Relaxed structures: P21/c Pd7Se2(10-1) on Pnma MoO3(100)

1 cell of Pd7Se2(10-1) on 4 of MoO3(100), with [010] along [011]; the film is strained by +3.2% and −2.5% in the plane and −0.3% along its normal. The learned potential PET-MAD placed the film on the substrate, for up to three pairs of terminations. DFT then relaxed up to 6 Å on each side of the interface, with the rest of the substrate held and the rest of the film rigid, and the same atoms of each slab alone.

The strained slab of P21/c Pd7Se2(10-1) alone (35 Pd and 10 Se atoms), relaxed in r2SCAN+rVV10:
45
Lattice="3.6869 3.9015 0 -7.3737 7.8029 0 0 0 25.6" pbc="T T F"
Se 0.791 6.45 7.254
Pd -6.518 8.075 7.274
Pd -1.594 7.449 7.946
Pd -3.543 9.421 7.908
Pd -0.567 3.029 7.958
Pd 2.009 4.358 8.114
Pd -2.707 4.792 8.224
Pd -4.452 6.861 8.501
Se 1.553 2.031 8.624
Pd -0.235 5.415 9.259
Se -1.948 9.09 9.754
Pd -6.912 7.802 10.133
Pd -1.431 2.122 10.364
Pd -2.499 6.613 10.45
Pd -3.664 3.935 10.632
Pd -4.216 8.986 10.638
Pd 1.132 3.218 10.844
Se -1.358 4.491 11.201
Pd -4.837 6.45 11.755
Se 2.784 4.412 12.207
Pd 0.25 5.708 12.596
Pd -1.778 7.775 12.78
Pd -6 8.918 12.787
Pd -0.908 2.908 13.067
Pd -3.469 10.134 13.086
Pd -2.795 5.127 13.284
Se -4.107 7.741 13.77
Pd 1.655 3.525 14.178
Se -0.128 7.196 14.599
Pd -5.095 5.795 14.925
Pd -0.702 4.744 15.198
Pd -2.424 6.979 15.446
Pd -6.804 8.048 15.351
Pd -1.86 2.068 15.461
Pd -4.129 9.279 15.816
Se 0.45 2.647 16.096
Pd -3.128 4.526 16.603
Pd 2.051 4.026 17.376
Pd -4.457 6.91 17.444
Pd -0.054 5.946 17.592
Pd -2.007 8.304 17.757
Se -3.211 10.497 17.786
Pd -1.027 3.283 17.877
Pd -6.192 9.049 17.925
Se -2.327 5.944 18.428

The interface (24 Mo, 72 O, 35 Pd and 10 Se atoms), relaxed in r2SCAN+rVV10:
141
Lattice="3.6869 3.9015 0 -7.3737 7.8029 0 0 0 46.08" pbc="T T F"
O -2.768 4.014 6.787
O 0.919 4.014 6.787
O -6.455 7.915 6.787
O -2.768 7.915 6.787
Mo -2.767 4.184 8.443
Mo 0.919 4.184 8.443
Mo -6.454 8.085 8.443
Mo -2.767 8.085 8.443
O 0.918 2.015 8.66
O -2.769 5.917 8.66
O 0.918 5.917 8.66
O -2.769 9.818 8.66
O -0.925 3.886 8.984
O 2.762 3.886 8.984
O -4.612 7.787 8.984
O -0.925 7.787 8.984
O -2.769 3.903 10.821
O 0.917 3.903 10.821
O -6.456 7.804 10.821
O -2.769 7.804 10.821
O -0.927 1.88 11.121
O -4.614 5.781 11.121
O -0.927 5.781 11.121
O -4.614 9.682 11.121
Mo -0.923 3.609 11.349
Mo 2.764 3.609 11.349
Mo -4.61 7.511 11.349
Mo -0.923 7.511 11.349
O -0.922 3.767 13.014
O 2.765 3.767 13.014
O -4.609 7.669 13.014
O -0.922 7.669 13.014
O 0.922 1.817 13.608
O -2.765 5.718 13.608
O 0.922 5.718 13.608
O -2.765 9.62 13.608
Mo 0.922 1.651 15.274
Mo -2.765 5.553 15.274
Mo 0.922 5.553 15.274
Mo -2.765 9.454 15.274
O -2.765 3.819 15.497
O 0.922 3.819 15.497
O -6.452 7.721 15.497
O -2.765 7.721 15.497
O -0.922 1.95 15.805
O -4.609 5.852 15.805
O -0.922 5.852 15.805
O -4.609 9.753 15.805
O 0.922 1.951 17.625
O -2.765 5.853 17.625
O 0.922 5.852 17.625
O -2.765 9.754 17.625
O -0.922 3.984 17.933
O 2.765 3.984 17.933
O -4.609 7.885 17.933
O -0.922 7.885 17.933
Mo -0.922 2.25 18.156
Mo -4.609 6.152 18.156
Mo -0.922 6.152 18.156
Mo -4.609 10.053 18.156
O -0.922 2.085 19.822
O -4.609 5.986 19.822
O -0.922 5.986 19.822
O -4.609 9.888 19.822
O -2.765 4.035 20.416
O 0.922 4.035 20.416
O -6.452 7.937 20.416
O -2.765 7.937 20.416
Mo -2.779 4.2 22.082
Mo 0.926 4.194 22.076
Mo -6.426 8.102 22.08
Mo -2.75 8.104 22.075
O 0.91 2.038 22.301
O -2.786 5.934 22.3
O 0.954 5.93 22.296
O -2.726 9.84 22.284
O 2.769 3.896 22.642
O -0.916 3.961 22.646
O -0.924 7.794 22.637
O -4.583 7.851 22.619
O -6.403 7.745 24.324
O -2.791 3.884 24.383
O 0.926 3.877 24.521
O -2.752 7.788 24.461
O -0.902 1.888 24.652
O -4.586 5.812 24.816
O -4.609 9.692 24.814
Mo -0.946 3.643 24.908
Mo 2.816 3.677 24.876
O -0.918 5.827 24.926
Mo -4.599 7.599 24.983
Mo -0.926 7.61 25.014
O 3.152 3.915 26.542
O -1.193 3.64 26.594
O -4.662 7.724 26.695
O -0.961 7.833 26.733
Se 1.047 4.972 28.148
Pd -1.793 9.254 28.521
Pd -3.759 11.359 28.535
Pd -1.268 4.355 28.647
Pd -0.135 7.025 28.791
Pd -4.477 8.37 28.812
Pd 1 2.656 28.924
Se -3.139 5.825 29.233
Pd -1.443 1.955 30.011
Se -3.353 9.89 30.342
Pd -2.095 7.416 30.801
Pd -0.297 5.19 30.982
Pd -6.422 8.53 30.97
Pd -2.921 4.266 31.213
Pd -4.789 6.281 31.198
Pd 2.132 3.431 31.286
Se -0.146 2.842 31.849
Pd -4.092 8.738 32.377
Se -0.559 6.827 32.833
Pd 1.912 5.523 33.231
Pd -2.882 6.227 33.402
Pd -3.418 11.271 33.396
Pd -0.6 4.434 33.683
Pd -1.726 8.912 33.702
Pd 1.286 2.215 33.899
Se -4.835 7.432 34.297
Pd -3.094 3.801 34.747
Se 2.292 4.04 35.248
Pd -3.799 9.282 35.607
Pd -0.831 2.552 35.838
Pd -1.896 7.119 35.863
Pd 0.321 5.265 36.095
Pd -6.455 8.036 36.098
Pd -4.45 5.964 36.374
Se -1.982 4.734 36.713
Pd 1.519 2.755 37.2
Se -2.532 8.704 37.771
Pd 0.25 7.266 38.035
Pd 2.065 5.245 38.265
Pd -4.764 8.178 38.361
Pd -0.559 4.013 38.548
Pd -3.498 10.856 38.527
Pd -2.25 6.361 38.553
Se 0.574 1.604 39.182
Pd -4.673 5.533 39.346

The strained slab of P21/c Pd7Se2(10-1) alone (35 Pd and 10 Se atoms), relaxed in r2SCAN+rVV10:
45
Lattice="3.6869 3.9015 0 -7.3737 7.8029 0 0 0 25.6" pbc="T T F"
Se 1.271 4.867 7.05
Pd -1.044 4.349 7.734
Pd -7.272 7.853 7.728
Pd 0.067 6.975 7.912
Pd -1.812 9.078 7.943
Se -3.095 5.668 8.034
Pd 1.255 2.635 8.098
Pd -4.52 7.813 8.351
Pd -1.389 1.985 9.046
Se -3.74 9.903 9.211
Pd -2.191 7.172 9.881
Pd -0.225 5.234 10.135
Pd -3.167 4.513 10.273
Pd -6.504 8.716 10.28
Pd -5.312 6.274 10.509
Pd 2.078 3.553 10.573
Se -0.284 2.931 10.977
Pd -4.071 8.699 11.458
Se -0.578 6.911 11.923
Pd 1.896 5.586 12.453
Pd -2.902 6.236 12.573
Pd -3.438 11.281 12.566
Pd -0.62 4.443 12.853
Pd -1.746 8.922 12.873
Pd 1.266 2.225 13.069
Se -4.855 7.442 13.468
Pd -3.114 3.811 13.917
Se 2.272 4.05 14.418
Pd -3.819 9.292 14.778
Pd -0.851 2.561 15.009
Pd -1.916 7.128 15.033
Pd 0.301 5.275 15.265
Pd -6.474 8.046 15.268
Pd -4.47 5.974 15.544
Se -2.002 4.744 15.884
Pd 1.499 2.765 16.371
Se -2.552 8.714 16.941
Pd 0.23 7.276 17.205
Pd 2.045 5.255 17.436
Pd -4.784 8.188 17.531
Pd -0.579 4.023 17.718
Pd -2.27 6.37 17.724
Pd -3.518 10.866 17.697
Se 0.554 1.613 18.352
Pd -4.693 5.542 18.516

The interface (24 Mo, 72 O, 35 Pd and 10 Se atoms), relaxed in r2SCAN+rVV10:
141
Lattice="3.6869 3.9015 0 -7.3737 7.8029 0 0 0 46.08" pbc="T T F"
O -2.768 4.014 6.864
O 0.919 4.014 6.864
O -6.455 7.915 6.864
O -2.768 7.915 6.864
Mo -2.767 4.184 8.521
Mo 0.919 4.184 8.521
Mo -6.454 8.085 8.521
Mo -2.767 8.085 8.521
O 0.918 2.015 8.737
O -2.769 5.917 8.737
O 0.918 5.917 8.737
O -2.769 9.818 8.737
O -0.925 3.886 9.062
O 2.762 3.886 9.062
O -4.612 7.787 9.062
O -0.925 7.787 9.062
O -2.769 3.903 10.899
O 0.917 3.903 10.899
O -6.456 7.804 10.899
O -2.769 7.804 10.899
O -0.927 1.88 11.198
O -4.614 5.781 11.198
O -0.927 5.781 11.198
O -4.614 9.682 11.198
Mo -0.923 3.609 11.426
Mo 2.764 3.609 11.426
Mo -4.61 7.511 11.426
Mo -0.923 7.511 11.426
O -0.922 3.767 13.091
O 2.765 3.767 13.091
O -4.609 7.669 13.091
O -0.922 7.669 13.091
O 0.922 1.817 13.686
O -2.765 5.718 13.686
O 0.922 5.718 13.686
O -2.765 9.62 13.686
Mo 0.922 1.651 15.352
Mo -2.765 5.553 15.352
Mo 0.922 5.553 15.352
Mo -2.765 9.454 15.352
O -2.765 3.819 15.574
O 0.922 3.819 15.574
O -6.452 7.721 15.574
O -2.765 7.721 15.574
O -0.922 1.95 15.883
O -4.609 5.852 15.883
O -0.922 5.852 15.883
O -4.609 9.753 15.883
O 0.922 1.951 17.703
O -2.765 5.853 17.703
O 0.922 5.852 17.703
O -2.765 9.754 17.703
O -0.922 3.984 18.011
O 2.765 3.984 18.011
O -4.609 7.885 18.011
O -0.922 7.885 18.011
Mo -0.922 2.25 18.233
Mo -4.609 6.152 18.233
Mo -0.922 6.152 18.233
Mo -4.609 10.053 18.233
O -0.922 2.085 19.899
O -4.609 5.986 19.899
O -0.922 5.986 19.899
O -4.609 9.888 19.899
O -2.765 4.035 20.494
O 0.922 4.035 20.494
O -6.452 7.937 20.494
O -2.765 7.937 20.494
Mo -2.791 4.196 22.155
Mo 0.916 4.203 22.154
Mo -6.45 8.097 22.156
Mo -2.77 8.091 22.158
O 0.899 2.031 22.364
O -2.807 5.934 22.383
O 0.928 5.941 22.371
O -2.753 9.829 22.385
O 2.765 3.901 22.699
O -0.941 3.953 22.705
O -4.613 7.843 22.733
O -0.939 7.799 22.715
O 0.912 3.867 24.413
O -2.78 3.877 24.526
O -6.465 7.794 24.517
O -2.782 7.765 24.568
O -0.946 1.896 24.722
O -4.636 5.786 24.868
O -0.934 5.776 24.928
Mo -0.922 3.645 24.97
Mo 2.734 3.68 24.989
O -4.611 9.712 24.95
Mo -4.631 7.546 25.056
Mo -0.926 7.553 25.082
O -0.667 3.669 26.674
O 2.518 3.991 26.661
O -4.707 7.673 26.754
O -0.845 7.733 26.756
Pd 0.783 4.098 28.124
Se -3.242 9.748 28.269
Se -2.58 5.818 28.587
Pd -5.018 7.081 28.974
Pd 0.435 1.528 29.341
Pd -0.293 6.457 29.331
Pd -1.439 3.829 29.595
Pd -2.509 8.011 29.685
Pd 2.777 2.947 29.946
Se 1.753 5.303 29.948
Pd -3.774 5.091 30.556
Se -5.522 8.708 31.238
Pd 0.598 3.716 31.558
Pd -2.412 10.202 31.632
Pd -1.363 5.755 31.721
Pd -0.418 0.979 32.062
Pd -3.579 7.483 32.122
Pd -2.482 2.926 32.17
Se -1.245 8.115 32.535
Pd -4.764 10.089 33.098
Se -0.871 4.133 33.607
Pd -3.409 5.421 33.982
Pd 1.4 4.729 34.173
Pd -5.438 7.488 34.167
Pd 0.244 2.044 34.473
Pd -0.881 6.522 34.454
Pd -2.736 8.733 34.585
Se 3.309 3.546 35.141
Pd -2.002 3.243 35.57
Se -3.818 7.046 36.058
Pd -5.04 9.38 36.288
Pd -0.71 8.322 36.533
Pd 0.574 3.87 36.733
Pd -1.95 5.723 36.831
Pd -6.079 6.591 36.837
Pd -0.419 1.198 37.136
Se 0.401 6.288 37.46
Pd -3.083 8.194 38.11
Pd -1.667 3.784 38.721
Pd -4.415 10.579 38.686
Pd -4.201 5.777 38.831
Pd -5.716 8.129 38.961
Se 0.508 2.493 39.08
Pd 1.288 4.921 39.267
Pd -1.034 6.831 39.266

The strained slab of P21/c Pd7Se2(10-1) alone (35 Pd and 10 Se atoms), relaxed in r2SCAN+rVV10:
45
Lattice="3.6869 3.9015 0 -7.3737 7.8029 0 0 0 25.6" pbc="T T F"
Se -3.277 10.641 7.223
Se -2.768 6.134 7.689
Pd 0.944 3.805 7.794
Pd 0.117 1.165 8.311
Pd -4.95 7.334 8.431
Pd -0.536 6.661 8.48
Pd -2.566 8.576 8.494
Pd -1.579 4.051 8.58
Se 1.574 5.654 9.095
Pd -4.632 10.268 9.187
Pd -3.832 5.161 9.706
Pd 0.406 3.517 10.644
Se -5.752 8.652 10.568
Pd -1.391 5.712 10.866
Pd -2.483 10.146 10.942
Pd -0.723 0.916 11.087
Pd -3.602 7.533 11.092
Pd -2.59 2.988 11.339
Se -1.282 8.084 11.662
Pd -4.836 10.086 12.273
Se -0.907 4.134 12.735
Pd -3.446 5.422 13.11
Pd 1.363 4.731 13.301
Pd -5.474 7.489 13.294
Pd 0.208 2.045 13.601
Pd -0.918 6.524 13.582
Pd -2.772 8.735 13.712
Se 3.273 3.547 14.268
Pd -2.039 3.244 14.697
Se -3.855 7.047 15.185
Pd -5.076 9.382 15.415
Pd -0.746 8.323 15.661
Pd 0.537 3.872 15.861
Pd -1.987 5.724 15.959
Pd -6.116 6.593 15.964
Pd -0.455 1.2 16.264
Se 0.365 6.289 16.587
Pd -3.119 8.195 17.237
Pd -1.704 3.785 17.849
Pd -4.451 10.581 17.814
Pd -4.237 5.778 17.959
Pd -5.752 8.13 18.088
Se 0.471 2.494 18.207
Pd 1.251 4.923 18.395
Pd -1.071 6.832 18.394
